Relaxed surfaces of Re2Se3S (P-1)

Miller indices refer to the conventional cell with roughly a = 7.0 Å, b = 6.7 Å, c = 6.7 Å, alpha = 121.1°, beta = 88.4°, gamma = 106.5°. A slab's termination, or an adsorbate's site, needn't be the most stable one. Unless it was free, the lattice is the bulk crystal's, which may come from another functional.

A (100) slab (8 Re, 4 S and 12 Se atoms), relaxed in r2SCAN:
24
Lattice="6.5551 0 0 3.1992 5.8152 0 0 0 25.0413" pbc="T T F"
Se 1.597 0.997 7.26
Se 4.776 1.27 7.425
Se 6.508 3.943 7.656
S 3.061 4.139 8.019
Re 6.648 1.73 9.065
Re 2.973 1.904 9.106
Re 4.958 5.231 9.14
Re 7.837 5.405 9.179
S 4.871 2.995 10.229
Se 7.977 3.193 10.585
Se 6.51 0.047 10.821
Se 3.137 0.321 10.988
Se 6.32 2.322 14.054
Se 2.947 2.596 14.221
Se 4.679 5.266 14.456
S 7.785 5.463 14.812
Re 6.483 0.74 15.935
Re 4.819 3.054 15.862
Re 7.698 3.228 15.901
Re 2.809 0.914 15.977
S 3.04 4.32 17.022
Se 6.148 4.516 17.385
Se 4.681 1.374 17.616
Se 1.305 1.647 17.782
